Relaxed structures from a DFT study of interstitial H near the interface of amorphous Al2O3 on β-Ga2O3(-201)

They can include metastable forms and reference structures, such as a clean host or a free molecule. Learned potentials proposed many of the starting structures, and made any amorphous part.

A periodic cell (Al96Ga120HO324, charge +1), relaxed in HSE06:
541
Lattice="10.9108 10.5813 0 -10.2616 10.5813 0 0 0 25.3893" pbc="T T T"
Al 0.452 9.947 0.017
Al 0.785 20.533 0.021
Ga -4.621 8.683 0.111
Ga 5.961 8.716 0.098
Ga 3.651 6.688 0.188
Ga 3.989 17.247 0.212
Ga -0.716 2.274 0.342
Ga -0.397 12.842 0.342
Ga 1.681 4.254 0.441
Ga -2.437 10.731 0.412
Ga 8.16 10.742 0.423
Ga 2.004 14.82 0.436
O -5.15 6.949 0.772
O 5.426 6.954 0.764
O 3.686 15.446 0.821
O 3.371 4.882 0.862
O -2.994 9.092 1.032
O 7.602 9.089 1.019
O 0.984 2.682 1.077
O 0.394 5.533 1.061
O -5.823 9.962 1.103
O 4.754 9.965 1.097
O 1.289 13.263 1.084
O 0.703 16.095 1.075
O -1.883 16.696 1.13
O -2.202 6.141 1.167
O -0.679 11.059 1.172
O 9.92 11.058 1.175
O -6.378 12.485 1.229
O 4.197 12.5 1.237
O -4.102 14.644 1.189
O 6.524 14.604 1.161
O 2.606 7.699 1.297
O -0.112 8.506 1.309
O -8.742 10.435 1.323
O 1.833 10.44 1.312
O -3.617 12.042 1.273
O 6.969 12.021 1.263
O 2.927 18.278 1.291
O 0.216 19.079 1.322
O -1.775 3.395 1.419
O -1.491 13.976 1.397
Ga -3.71 16.506 1.855
Ga -4.148 5.894 2.014
Ga -5.945 14.258 1.995
Ga 3.199 9.308 2.137
Ga 4.653 14.352 2.082
Ga 1.008 7.202 2.223
Ga -1.914 8.033 2.184
Ga -7.375 9.279 2.161
Ga -8.213 12.182 2.235
Ga 2.389 12.198 2.232
Ga -1.565 18.654 2.194
Ga 1.357 17.778 2.251
Ga -5.196 11.361 2.416
Ga 5.386 11.386 2.413
Ga -1.223 4.955 2.484
Ga -2.992 13.475 2.506
Ga 7.585 13.49 2.477
Ga -0.885 15.523 2.474
Ga 0.246 10.115 2.621
Ga 0.578 20.702 2.629
O 2.763 3.224 3.133
O -3.485 7.373 3.141
O 7.101 7.359 3.092
O 5.247 15.903 3.114
O 4.884 5.394 3.223
O 3.071 13.806 3.152
O -0.707 6.723 3.259
O -6.949 10.982 3.295
O 3.631 10.981 3.293
O -4.772 13.146 3.344
O 5.821 13.111 3.335
O -0.394 17.297 3.252
O -2.929 4.642 3.365
O 2.037 6.035 3.411
O -6.306 8.194 3.418
O 4.281 8.227 3.397
O 1.475 8.834 3.411
O -1.338 9.455 3.445
O -2.621 15.219 3.379
O 2.384 16.617 3.431
O 1.798 19.421 3.413
O 0.613 1.09 3.484
O 9.246 9.47 3.452
O -4.133 10.264 3.516
O 6.453 10.254 3.496
O 0.942 11.66 3.48
O -0.064 3.933 3.563
O -1.935 12.343 3.61
O 8.642 12.355 3.597
O 0.246 14.505 3.569
Ga 3.628 6.656 4.018
Ga -4.609 8.54 4.02
Ga 5.992 8.534 3.995
H -4.862 15.675 3.978
Ga 4.098 17.083 3.958
Ga 1.658 4.352 4.065
Ga 1.971 14.945 4.072
Ga -0.59 2.276 4.152
Ga -2.468 10.679 4.17
Ga 8.104 10.7 4.16
Ga -0.251 12.84 4.166
Ga -0.827 6.878 5.137
Ga -0.499 17.463 5.131
Ga -3.024 4.763 5.217
Ga -7.071 11.095 5.158
Ga 3.52 11.096 5.155
Ga -4.87 13.193 5.227
Ga 5.706 13.223 5.198
Ga 1.364 8.969 5.254
Ga -2.644 15.312 5.253
Ga 1.706 19.534 5.257
O -1.314 5.201 5.72
O 0.861 7.277 5.73
O -7.515 9.425 5.742
O 3.066 9.419 5.734
O -5.365 11.516 5.714
O 5.225 11.529 5.705
O 7.403 13.656 5.748
O -0.961 15.783 5.73
O 1.18 17.854 5.733
O -3.17 13.634 5.753
O 1.512 4.489 5.927
O 3.654 6.619 5.882
O -4.718 8.701 5.9
O 5.863 8.682 5.877
O -6.015 14.427 5.929
O 1.827 15.06 5.936
O -3.862 16.503 5.908
O 3.996 17.181 5.863
O -1.655 18.626 5.941
O -0.711 2.389 5.998
O -4.17 5.954 5.959
O -1.969 8.048 5.96
O 0.202 10.17 5.997
O -2.572 10.829 6.007
O 8.01 10.834 5.997
O -8.193 12.296 5.966
O 2.394 12.285 5.976
O -0.381 12.966 6.008
O 4.558 14.414 5.952
O 0.533 20.743 5.989
Ga 7.048 7.481 6.944
Ga -6.487 8.347 6.946
Ga 0.503 1.135 6.989
Ga 2.681 3.253 6.973
Ga -0.3 4.14 6.992
Ga 4.857 5.373 6.972
Ga 1.889 6.237 6.977
Ga -3.53 7.482 6.966
Ga 4.093 8.359 6.956
Ga -1.354 9.581 7.003
Ga 9.23 9.586 6.988
Ga -4.327 10.468 6.989
Ga 6.259 10.485 6.976
Ga 0.836 11.714 7.002
Ga -2.145 12.592 7.037
Ga 8.43 12.61 7.023
Ga 3.014 13.828 6.979
Ga 0.047 14.716 7.007
Ga 5.18 15.96 6.951
Ga 2.228 16.811 6.961
O 2.845 18.367 7.943
O 0.921 2.907 7.992
O -1.86 3.578 8.007
O 3.112 5.025 7.986
O 0.343 5.662 7.996
O -5.31 7.125 7.979
O 5.281 7.114 7.966
O 2.524 7.784 7.959
O -3.126 9.225 8
O 7.453 9.224 7.982
O -5.877 9.893 7.972
O 4.714 9.893 7.964
O -0.943 11.356 8.019
O 9.638 11.361 8.005
O -3.722 12.024 7.999
O 6.866 12.028 7.998
O 1.25 13.479 8.005
O -1.533 14.159 8.002
O 3.432 15.605 7.99
O 0.674 16.246 8.001
O -2.496 6.418 8.219
O -0.307 8.515 8.222
O -8.716 10.643 8.212
O 1.877 10.636 8.218
O -6.53 12.77 8.195
O 4.056 12.764 8.209
O -4.357 14.888 8.209
O 6.222 14.896 8.215
O -2.177 16.992 8.192
O 0.009 19.099 8.211
Ga -3.01 4.761 8.813
Ga -0.809 6.847 8.804
Ga 1.383 8.96 8.788
Ga -7.023 11.089 8.763
Ga 3.569 11.086 8.77
Ga -4.856 13.22 8.801
Ga 5.73 13.227 8.798
Ga -2.679 15.339 8.815
Ga -0.488 17.429 8.79
Ga 1.704 19.543 8.773
Ga 5.182 7.245 9.847
Ga 0.796 3.039 9.858
Ga 2.989 5.145 9.867
Ga -5.407 7.247 9.851
Ga -3.23 9.355 9.869
Ga 7.355 9.358 9.853
Ga -1.057 11.484 9.881
Ga 9.527 11.487 9.866
Ga 1.126 13.617 9.87
Ga 3.314 15.727 9.864
O 0.316 1.351 10.396
O 2.501 3.459 10.393
O 4.686 5.576 10.418
O -3.716 7.675 10.421
O 6.874 7.674 10.405
O -1.537 9.797 10.414
O 9.047 9.8 10.402
O 0.644 11.928 10.405
O 2.828 14.043 10.401
O 5.007 16.16 10.429
O -0.362 4.232 10.635
O -6.572 8.432 10.623
O 4.017 8.429 10.619
O 1.265 9.082 10.64
O -4.391 10.565 10.618
O 6.195 10.563 10.612
O -7.131 11.214 10.621
O 3.456 11.208 10.626
O -2.216 12.687 10.639
O 8.37 12.686 10.637
O -0.038 14.811 10.635
O 1.587 19.665 10.629
O -3.106 4.887 10.676
O 1.838 6.331 10.669
O -0.909 6.983 10.665
O -4.959 13.346 10.657
O 5.628 13.345 10.658
O -2.78 15.468 10.673
O 2.162 16.913 10.669
O -0.589 17.563 10.654
Ga -5.94 9.979 11.626
Ga 4.65 9.978 11.627
Ga -8.905 10.858 11.628
Ga 1.685 10.856 11.637
Ga 6.812 12.104 11.649
Ga -1.915 3.652 11.661
Ga 0.264 5.76 11.69
Ga -2.692 6.627 11.72
Ga 2.463 7.867 11.667
Ga -0.496 8.73 11.676
Ga -3.775 12.104 11.653
Ga -6.725 12.988 11.667
Ga 3.865 12.989 11.669
Ga -1.589 14.234 11.664
Ga -4.558 15.108 11.715
Ga 6.029 15.108 11.716
Ga 0.588 16.342 11.685
Ga -2.366 17.21 11.713
Ga 2.785 18.45 11.664
Ga -0.173 19.314 11.664
O 0.119 10.289 12.622
O -8.278 12.393 12.626
O 2.311 12.392 12.63
O 0.441 20.872 12.614
O -4.264 6.07 12.7
O -2.062 8.177 12.659
O -7.709 9.611 12.665
O 2.882 9.606 12.668
O -5.527 11.754 12.716
O 5.061 11.751 12.715
O -3.329 13.88 12.739
O 7.258 13.878 12.738
O -6.137 14.544 12.653
O 4.452 14.542 12.659
O -3.939 16.653 12.692
O -1.737 18.76 12.651
O -0.869 2.577 12.833
O -1.462 5.416 12.775
O 0.687 7.535 12.789
O -4.901 8.911 12.835
O 5.688 8.909 12.832
O -2.737 11.026 12.84
O 7.849 11.025 12.837
O -0.543 13.157 12.834
O -1.139 15.997 12.772
O 1.009 18.119 12.782
O 1.303 4.675 12.855
O 1.626 15.257 12.853
O 3.469 6.841 12.951
O 3.791 17.425 12.952
Ga 0.823 2.999 13.393
Ga -3.22 9.353 13.419
Ga 7.369 9.352 13.417
Ga -1.041 11.482 13.355
Ga 9.545 11.482 13.352
Ga 1.149 13.581 13.393
Ga 2.968 5.149 13.461
Ga -5.424 7.273 13.468
Ga 5.165 7.272 13.467
Ga 3.292 15.731 13.458
Al -7.79 9.732 14.435
Al 2.798 9.73 14.439
Al -5.589 11.79 14.523
Al 4.998 11.789 14.522
Al -3.369 13.959 14.539
Al 7.217 13.959 14.538
Al -1.439 5.492 14.6
Al 0.564 7.643 14.605
Al -1.115 16.074 14.598
Al 0.888 18.226 14.6
O -6.134 10.151 14.939
O 4.455 10.15 14.939
O -3.961 12.338 14.999
O 6.626 12.338 14.998
O -2.035 3.873 15.075
O 0.195 5.975 15.117
O -8.962 10.824 15.144
O 1.626 10.823 15.144
O -1.711 14.454 15.073
O 0.52 16.558 15.114
O 0.741 2.904 15.218
O 2.166 8.237 15.16
O -1.173 11.561 15.189
O 9.414 11.56 15.186
O 1.065 13.485 15.218
O -4.589 15.109 15.211
O 5.997 15.108 15.212
O 2.489 18.82 15.157
O 2.883 5.039 15.267
O -2.564 6.674 15.318
O -5.238 7.373 15.311
O 5.349 7.373 15.31
O -3.317 9.491 15.258
O 7.271 9.49 15.255
O 3.206 15.62 15.264
O -2.24 17.255 15.315
O -0.597 8.756 15.403
O -6.73 12.887 15.363
O 3.857 12.886 15.361
O -0.273 19.338 15.4
Al -4.144 6.068 15.916
Al -3.818 16.649 15.917
Al -8.403 12.289 16.009
Al 2.184 12.289 16.006
Al -2.95 11.255 16.115
Al 7.637 11.255 16.114
Al -6.196 14.477 16.108
Al 4.389 14.477 16.105
Al -0.937 2.73 16.211
Al -5.017 9.054 16.166
Al 5.571 9.053 16.165
Al -0.085 10.356 16.176
Al 10.502 10.356 16.174
Al -0.612 13.311 16.212
Al -2.125 8.296 16.429
Al 8.462 8.297 16.427
Al 1.695 15.744 16.449
Al 1.37 5.161 16.451
Al 2.341 8.316 16.964
Al 2.665 18.899 16.961
O 0.112 1.372 17.122
O -4.617 10.708 17.06
O 5.97 10.707 17.057
O 0.436 11.954 17.122
O -2.286 12.839 17.064
O 8.301 12.839 17.064
O -0.091 4.171 17.184
O -1.864 10.207 17.238
O 8.722 10.207 17.237
O 0.232 14.754 17.182
O 1.506 6.79 17.347
O -3.832 8.082 17.339
O 6.755 8.082 17.338
O -6.635 9.049 17.256
O 3.953 9.047 17.255
O 1.831 17.373 17.345
O 2.666 4.191 17.437
O -3.657 5.25 17.392
O 2.989 14.772 17.434
O -3.331 15.832 17.392
O 1.041 9.46 17.453
O -7.656 11.612 17.547
O 2.932 11.613 17.543
O 1.364 20.04 17.454
O -1.276 7.194 17.708
O -5.162 14.103 17.672
O 5.422 14.103 17.671
O -0.951 17.778 17.705
Al -6.166 10.72 17.915
Al 4.42 10.72 17.909
Al -3.283 13.988 18.082
Al 7.301 13.988 18.081
Al -9.182 11.008 18.283
Al 1.406 11.009 18.28
Al -2.382 5.949 18.358
Al -2.056 16.531 18.358
Al 3.821 4.122 18.733
Al 0.327 7.419 18.688
Al 4.143 14.705 18.73
Al 0.652 18.006 18.686
Al -2.473 11.122 18.816
Al 8.114 11.122 18.815
Al -0.37 4.108 18.912
Al -0.045 14.692 18.911
O -2.12 4.26 18.972
O -1.796 14.843 18.973
Al -3.957 8.273 19.11
Al 6.63 8.274 19.109
O -3.636 12.503 19.17
O 6.948 12.501 19.165
O 0.115 5.746 19.557
O 2.109 7.909 19.628
O 0.437 16.331 19.556
O 2.431 18.494 19.627
O 4.177 5.564 19.677
O -3.109 6.805 19.72
O -5.661 8.345 19.713
O 4.926 8.342 19.715
O -3.041 9.633 19.705
O 7.544 9.635 19.706
O -5.894 11.028 19.667
O 4.69 11.026 19.66
O 4.496 16.148 19.673
O -2.782 17.388 19.72
O 0.455 2.879 19.865
O -0.279 8.585 19.921
O -1.129 11.266 19.896
O 9.455 11.269 19.899
O 0.778 13.461 19.861
O 0.042 19.169 19.921
O -9.105 10.764 19.955
O 1.483 10.763 19.951
O -6.774 13.527 20.009
O 3.806 13.526 20.002
Al 3.611 7.18 20.12
Al 3.933 17.763 20.118
Al -5.044 12.651 20.285
Al 5.537 12.651 20.275
Al 1.933 3.068 20.817
Al 1.233 9.113 20.833
Al -6.177 9.715 20.791
Al 4.411 9.716 20.788
Al 2.255 13.652 20.816
Al 1.555 19.692 20.838
Al -0.069 1.279 20.901
Al -1.528 9.603 20.857
Al 9.057 9.607 20.859
Al 0.257 11.86 20.896
O -4.451 14.302 20.989
O 6.128 14.303 20.977
Al 5.029 5.301 21.348
Al 0.319 5.816 21.304
Al 5.348 15.884 21.344
Al 0.646 16.403 21.302
Al -2.604 6.493 21.391
Al -2.276 17.078 21.391
O 1.661 4.657 21.673
O 1.982 15.241 21.67
O -1.353 5.234 21.84
O -6.498 6.869 21.804
O 4.09 6.866 21.808
O -7.676 9.432 21.764
O 2.911 9.431 21.761
O -1.026 15.819 21.842
O -1.94 8.027 21.916
O 0.013 10.241 21.917
O -1.617 18.612 21.919
O 0.334 20.825 21.92
O 1.565 1.834 21.961
O 0.903 7.308 22.007
O -4.855 12.062 21.988
O 5.726 12.059 21.973
O 1.883 12.412 21.953
O 1.226 17.9 22.002
O -4.182 6.244 22.077
O 6.408 6.245 22.077
O -5.056 9.327 22.089
O 5.531 9.325 22.087
O -1.1 2.209 22.245
O -0.78 12.788 22.241
O -2.443 10.53 22.328
O 8.14 10.531 22.338
Al -4.101 10.648 22.746
Al 6.478 10.654 22.745
O 4.291 4.418 22.782
Al -5.107 7.649 22.818
Al 5.482 7.65 22.815
Al -4.653 13.723 22.773
Al 5.925 13.72 22.759
O 4.607 14.996 22.771
Al -1.705 3.735 22.902
Al -1.376 14.316 22.897
Al 2.646 4.764 23.163
Al -0.999 11.221 23.204
Al 9.586 11.226 23.211
Al 2.964 15.344 23.167
O -3.401 3.699 23.496
Al -7.485 9.416 23.549
Al 3.096 9.418 23.546
O -3.069 14.288 23.513
Al 1.732 1.73 23.68
Al 0.968 7.372 23.732
Al -1.965 8.303 23.657
Al 2.049 12.307 23.672
Al 1.299 17.96 23.728
Al -1.641 18.893 23.659
O -3.672 7.977 23.983
O 6.912 7.975 23.987
O -7.211 11.119 24.101
O 3.365 11.119 24.099
O 2.063 3.42 24.161
O 2.198 6.135 24.224
O -0.73 7.047 24.241
O -6.322 8.167 24.188
O 4.259 8.166 24.187
O 2.372 13.993 24.15
O 2.509 16.717 24.217
O -0.401 17.633 24.239
O 1.524 8.95 24.265
O 1.851 19.538 24.265
O 0.236 1.036 24.363
O -0.847 4.149 24.417
O -1.175 9.73 24.403
O 9.418 9.733 24.408
O 0.553 11.612 24.358
O -4.988 13.012 24.428
O 5.587 13.004 24.407
O -0.514 14.72 24.411
O -4.385 10.507 24.504
O 6.177 10.505 24.498
O -2.011 12.252 24.684
O 8.579 12.258 24.687
Al -5.77 11.549 25.132
Al 4.8 11.564 25.139
Al 7.133 13.462 25.145
Al -3.429 13.455 25.155
Al -1.016 5.664 25.297
Al -0.669 16.239 25.277
